Relaxed structures: P63/mmc Be(10-11) on Pna21 BiInO3(100)

10 cells of Be(10-11) on 2 of BiInO3(100), with [10-1-2] along [001]; the film is strained by +2.1% and −0.6% in the plane and +0.1% along its normal. The learned potential PET-MAD placed the film on the substrate, for up to three pairs of terminations. DFT then relaxed up to 6 Å on each side of the interface, with the rest of the substrate held and the rest of the film rigid, and the same atoms of each slab alone.

The interface (Be120Bi28In28O84), relaxed in r2SCAN+rVV10:
260
Lattice="0 8.3225 0 -11.2366 0 0 0 0 44.8" pbc="T T F"
O -7.404 5.842 7.292
O -1.785 5.842 7.292
O -7.299 1.858 7.363
O -1.681 1.858 7.363
Bi -8.197 0.002 7.823
Bi -2.579 0.002 7.823
O -10.504 3.949 7.99
O -4.886 3.949 7.99
In -5.674 5.933 8.414
In -0.056 5.933 8.414
In -11.212 2.031 8.485
In -5.594 2.031 8.485
Bi -8.383 4.308 8.481
Bi -2.765 4.308 8.481
O -6.259 8.033 8.677
O -0.64 8.033 8.677
O -9.364 6.187 9.256
O -3.746 6.187 9.256
O -9.441 1.15 9.378
O -3.823 1.15 9.378
O -6.72 5.354 10.177
O -1.101 5.354 10.177
O -6.467 1.953 10.438
O -0.849 1.953 10.438
O -9.111 3.852 10.977
O -3.492 3.852 10.977
Bi -5.655 8.252 10.988
Bi -0.037 8.252 10.988
In -8.456 1.85 11.253
In -2.838 1.85 11.253
In -8.458 5.98 11.293
In -2.839 5.98 11.293
O -7.795 8.021 11.572
O -2.177 8.021 11.572
Bi -5.622 4.11 11.703
Bi -0.004 4.11 11.703
O -10.337 6.107 12.296
O -4.718 6.107 12.296
O -10.143 1.204 12.531
O -4.524 1.204 12.531
O -7.333 5.366 13.059
O -1.715 5.366 13.059
O -7.53 1.941 13.307
O -1.912 1.941 13.307
Bi -8.42 8.309 13.938
Bi -2.802 8.309 13.938
O -10.594 3.872 14.01
O -4.975 3.872 14.01
In -11.235 1.855 14.289
In -5.616 1.855 14.289
In -5.62 6.017 14.287
In -0.002 6.017 14.287
Bi -8.435 4.148 14.639
Bi -2.816 4.148 14.639
O -6.261 8.034 14.566
O -0.643 8.034 14.566
O -9.325 6.102 15.269
O -3.706 6.102 15.269
O -9.521 1.204 15.517
O -3.903 1.204 15.517
O -6.712 5.366 16.045
O -1.094 5.366 16.045
O -6.516 1.941 16.293
O -0.897 1.941 16.293
Bi -5.625 8.309 16.923
Bi -0.007 8.309 16.923
O -9.07 3.872 16.996
O -3.452 3.872 16.996
In -8.429 1.855 17.275
In -2.811 1.855 17.275
In -8.425 6.017 17.273
In -2.807 6.017 17.273
Bi -11.229 4.148 17.624
Bi -5.611 4.148 17.624
O -7.784 8.034 17.552
O -2.166 8.034 17.552
O -10.339 6.102 18.255
O -4.721 6.102 18.255
O -10.143 1.204 18.503
O -4.524 1.204 18.503
O -7.333 5.366 19.031
O -1.715 5.366 19.031
O -7.53 1.941 19.279
O -1.912 1.941 19.279
Bi -8.42 8.309 19.909
Bi -2.802 8.309 19.909
O -10.594 3.872 19.982
O -4.975 3.872 19.982
In -11.235 1.855 20.261
In -5.616 1.855 20.261
In -5.62 6.017 20.259
In -0.002 6.017 20.259
O -6.261 8.034 20.538
O -0.643 8.034 20.538
Bi -8.435 4.148 20.61
Bi -2.816 4.148 20.61
O -9.325 6.102 21.24
O -3.706 6.102 21.24
O -9.521 1.204 21.488
O -3.903 1.204 21.488
O -6.712 5.366 22.017
O -1.094 5.366 22.017
O -6.548 1.92 22.23
O -0.929 1.934 22.244
Bi -5.607 0.052 22.949
Bi -11.188 0.096 22.981
O -9.005 3.881 22.966
O -3.377 3.885 23.018
In -2.811 1.849 23.237
In -8.368 5.97 23.236
In -2.785 6.025 23.176
In -8.394 1.889 23.277
Bi -11.138 4.061 23.536
O -7.899 8.065 23.517
O -2.257 8.076 23.491
Bi -5.481 4.098 23.611
O -10.268 5.98 24.248
O -4.668 6.071 24.224
O -4.617 1.492 24.306
O -10.25 1.603 24.342
O -1.901 5.852 25.147
O -7.478 5.836 25.239
O -2.015 1.881 25.331
O -7.503 1.951 25.305
Bi -8.101 8.028 25.73
Bi -2.577 7.983 25.702
O -5.073 3.901 25.81
O -0.473 8.051 25.791
O -0.34 3.886 25.856
O -6.022 8.054 25.88
In -5.531 1.83 26.224
Bi -2.585 3.909 26.204
In -11.107 6.027 26.208
In -11.173 1.767 26.29
In -5.542 5.987 26.282
Bi -8.421 3.829 26.663
O -8.475 6.637 27.909
O -1.885 6.634 27.884
O -2.935 0.707 28.115
O -7.436 0.671 28.164
Be -9.757 5.907 28.48
Be -4.075 1.78 28.64
Be -6.309 1.769 28.738
Be -1.827 1.772 28.736
Be -7.32 5.896 28.657
Be -3.026 5.929 28.693
Be -0.679 6.023 28.708
Be -5.171 6.082 28.741
Be -10.811 1.765 28.751
Be -8.527 1.76 28.752
Be -8.466 7.856 28.925
Be -1.933 7.876 28.911
Be -7.438 3.701 29.04
Be -5.161 3.763 28.971
Be -9.698 3.665 29.053
Be -2.909 3.711 29.051
Be -0.723 3.657 29.053
Be -6.311 7.955 29.066
Be -4.062 7.953 29.076
Be -10.821 7.907 29.163
Be -9.665 0.801 30.424
Be -0.735 0.795 30.444
Be -10.82 5.001 30.422
Be -8.554 4.974 30.437
Be -6.315 5.009 30.409
Be -4.053 5.015 30.416
Be -1.832 4.997 30.448
Be -5.191 0.855 30.459
Be -7.408 0.808 30.622
Be -2.968 0.802 30.62
Be -10.814 2.723 30.743
Be -8.546 2.7 30.743
Be -6.315 2.744 30.696
Be -4.055 2.732 30.695
Be -1.845 2.688 30.743
Be -9.678 6.877 30.749
Be -2.95 6.955 30.749
Be -7.432 6.935 30.759
Be -5.201 6.904 30.773
Be -0.72 6.899 30.776
Be -9.688 4.012 32.148
Be -5.194 4.025 32.134
Be -0.702 4.011 32.145
Be -10.813 8.185 32.127
Be -7.432 4.012 32.174
Be -2.957 4.011 32.179
Be -8.56 8.176 32.22
Be -6.323 8.172 32.203
Be -4.069 8.176 32.196
Be -1.835 8.175 32.224
Be -10.816 5.931 32.45
Be -6.331 5.941 32.439
Be -4.057 5.94 32.436
Be -9.681 1.769 32.454
Be -7.434 1.786 32.515
Be -5.192 1.779 32.461
Be -2.96 1.786 32.511
Be -0.714 1.77 32.462
Be -8.571 5.924 32.455
Be -1.823 5.924 32.471
Be -10.816 3.054 33.89
Be -8.568 3.054 33.89
Be -6.321 3.054 33.89
Be -4.074 3.054 33.89
Be -1.826 3.054 33.89
Be -9.692 7.215 33.89
Be -7.445 7.215 33.89
Be -5.197 7.215 33.89
Be -2.95 7.215 33.89
Be -0.703 7.215 33.89
Be -10.817 0.811 34.186
Be -8.57 0.811 34.186
Be -6.322 0.811 34.186
Be -4.075 0.811 34.186
Be -1.828 0.811 34.186
Be -9.694 4.973 34.186
Be -7.446 4.973 34.186
Be -5.199 4.973 34.186
Be -2.952 4.973 34.186
Be -0.704 4.973 34.186
Be -9.693 2.109 35.586
Be -7.446 2.109 35.586
Be -5.198 2.109 35.586
Be -2.951 2.109 35.586
Be -0.704 2.109 35.586
Be -10.817 6.27 35.586
Be -8.569 6.27 35.586
Be -6.322 6.27 35.586
Be -4.075 6.27 35.586
Be -1.827 6.27 35.586
Be -10.817 4.038 35.923
Be -8.57 4.038 35.923
Be -6.323 4.038 35.923
Be -4.075 4.038 35.923
Be -1.828 4.038 35.923
Be -9.694 8.199 35.923
Be -7.446 8.199 35.923
Be -5.199 8.199 35.923
Be -2.952 8.199 35.923
Be -0.704 8.199 35.923
Be -10.819 1.185 37.343
Be -8.572 1.185 37.343
Be -6.325 1.185 37.343
Be -4.077 1.185 37.343
Be -1.83 1.185 37.343
Be -9.696 5.346 37.343
Be -7.448 5.346 37.343
Be -5.201 5.346 37.343
Be -2.954 5.346 37.343
Be -0.707 5.346 37.343
Be -9.694 3.068 37.566
Be -7.446 3.068 37.566
Be -5.199 3.068 37.566
Be -2.952 3.068 37.566
Be -0.705 3.068 37.566
Be -10.818 7.229 37.566
Be -8.57 7.229 37.566
Be -6.323 7.229 37.566
Be -4.075 7.229 37.566
Be -1.828 7.229 37.566

The strained slab of P63/mmc Be(10-11) alone (Be120), relaxed in r2SCAN+rVV10:
120
Lattice="0 8.3225 0 -11.2366 0 0 0 0 22.4" pbc="T T F"
Be -10.905 1.809 6.792
Be -8.657 1.809 6.792
Be -6.41 1.809 6.792
Be -4.162 1.809 6.792
Be -1.915 1.809 6.792
Be -9.781 5.97 6.792
Be -7.533 5.97 6.792
Be -5.286 5.97 6.792
Be -3.039 5.97 6.792
Be -0.791 5.97 6.792
Be -9.781 3.679 7.009
Be -7.534 3.679 7.009
Be -5.286 3.679 7.009
Be -3.039 3.679 7.009
Be -0.792 3.679 7.009
Be -10.904 7.841 7.009
Be -8.657 7.84 7.009
Be -6.41 7.84 7.009
Be -4.163 7.84 7.009
Be -1.915 7.841 7.009
Be -9.781 0.822 8.446
Be -7.534 0.822 8.446
Be -5.286 0.822 8.446
Be -3.039 0.822 8.446
Be -0.791 0.822 8.446
Be -10.904 4.983 8.446
Be -8.657 4.983 8.446
Be -6.41 4.983 8.446
Be -4.162 4.983 8.446
Be -1.915 4.983 8.446
Be -10.905 2.74 8.781
Be -8.658 2.74 8.782
Be -6.41 2.74 8.782
Be -4.163 2.74 8.782
Be -1.916 2.74 8.782
Be -9.781 6.901 8.781
Be -7.534 6.901 8.781
Be -5.287 6.901 8.781
Be -3.039 6.901 8.781
Be -0.792 6.901 8.781
Be -9.781 4.031 10.183
Be -7.534 4.031 10.183
Be -5.286 4.031 10.183
Be -3.039 4.031 10.183
Be -0.792 4.031 10.183
Be -10.905 8.193 10.183
Be -8.657 8.193 10.183
Be -6.41 8.193 10.183
Be -4.163 8.193 10.183
Be -1.915 8.193 10.183
Be -9.782 1.789 10.487
Be -7.534 1.79 10.487
Be -5.287 1.79 10.487
Be -3.04 1.79 10.487
Be -0.792 1.79 10.487
Be -10.905 5.951 10.487
Be -8.658 5.951 10.487
Be -6.411 5.951 10.487
Be -4.163 5.951 10.487
Be -1.916 5.951 10.487
Be -10.905 3.072 11.905
Be -8.658 3.072 11.905
Be -6.41 3.072 11.905
Be -4.163 3.072 11.905
Be -1.915 3.072 11.905
Be -9.781 7.233 11.905
Be -7.534 7.233 11.905
Be -5.287 7.233 11.905
Be -3.039 7.233 11.905
Be -0.792 7.233 11.905
Be -10.906 0.829 12.201
Be -8.659 0.829 12.201
Be -6.412 0.829 12.201
Be -4.164 0.829 12.201
Be -1.917 0.829 12.201
Be -9.783 4.99 12.201
Be -7.535 4.99 12.201
Be -5.288 4.99 12.201
Be -3.041 4.99 12.201
Be -0.793 4.99 12.201
Be -9.782 2.127 13.601
Be -7.535 2.127 13.601
Be -5.287 2.127 13.601
Be -3.04 2.127 13.601
Be -0.793 2.127 13.601
Be -10.906 6.288 13.601
Be -8.658 6.288 13.601
Be -6.411 6.288 13.601
Be -4.164 6.288 13.601
Be -1.916 6.288 13.601
Be -10.906 4.056 13.938
Be -8.659 4.056 13.938
Be -6.412 4.056 13.938
Be -4.165 4.056 13.938
Be -1.917 4.056 13.938
Be -9.783 8.217 13.938
Be -7.536 8.217 13.938
Be -5.288 8.217 13.938
Be -3.041 8.217 13.938
Be -0.794 8.217 13.938
Be -10.909 1.203 15.358
Be -8.661 1.203 15.358
Be -6.414 1.203 15.358
Be -4.167 1.203 15.358
Be -1.919 1.203 15.358
Be -9.785 5.364 15.358
Be -7.538 5.364 15.358
Be -5.29 5.364 15.358
Be -3.043 5.364 15.358
Be -0.796 5.364 15.358
Be -9.783 3.086 15.581
Be -7.536 3.086 15.581
Be -5.288 3.086 15.581
Be -3.041 3.086 15.581
Be -0.794 3.086 15.581
Be -10.907 7.247 15.581
Be -8.659 7.247 15.581
Be -6.412 7.247 15.581
Be -4.165 7.247 15.581
Be -1.917 7.247 15.581
